Crystal record: CsMg4Sb3 (P4/mmm)

CsMg4Sb3 was derived from CsMg4As3 (P4/mmm; itself a constructed crystal) by replacing As by Sb.

Our DFT code relaxed the cell in r2SCAN, with our DFT code's soft PAW datasets, plane waves to 500 eV, Gaussian smearing of 0.02 eV. That geometry also served for the hybrid HSE06 (VASP). A copy was also relaxed with PBEsol (our DFT code) and the machine-learned potential MACE-MPA-0.

Computing times, on virtual CPUs of a shared AMD EPYC server
Method | k-points | One run
r2SCAN (our DFT code) | 6×6×3 | 32 s on 1 CPU
PBEsol (our DFT code) | 6×6×3 | 19 s on 1 CPU
rSCAN (VASP) | 6×6×3 | not given
HSE06 (VASP) | 3×3×2 | not given
MACE-MPA-0 | n/a | under 1 s on 1 CPU
One run is the wall time to compute the 8-atom cell from scratch, at fixed geometry with those k-points, plus any analysis of its bands, orbitals and charges, which differs between methods.

Spin-orbit coupling is left out of the properties listed below, though the crystal holds Sb.

data_CsMg4Sb3
_symmetry_space_group_name_H-M 'P4/mmm'
_symmetry_Int_Tables_number 123
_cell_length_a 4.739
_cell_length_b 4.739
_cell_length_c 11.526
_cell_angle_alpha 90
_cell_angle_beta 90
_cell_angle_gamma 90
loop_
_atom_site_label
_atom_site_fract_x
_atom_site_fract_y
_atom_site_fract_z
Mg1 0 0.5 0.342
Sb1 0 0 0.5
Sb2 0.5 0.5 0.2098
Cs1 0 0 0

Property | r2SCAN | HSE06 | PBEsol | MACE-MPA-0
Band gap (eV) | 1.30 | 1.45 | 0.83 | n/a
Formation energy (eV/atom) | −0.644 | n/a | −0.497 | −0.484
Volume per atom (Å³) | 32.35 | n/a | 31.24 | 32.99
Mean static permittivity | 12.9 | n/a | n/a | n/a
Bulk modulus (GPa) | n/a | n/a | 23 | 25
Harmonic-mean electron mass (m_e) | 0.356 | n/a | 0.337 | n/a

In r2SCAN the gap is indirect; the valence edge is mainly Sb p.

At 0 K, r2SCAN finds no imaginary vibration at the zone centre.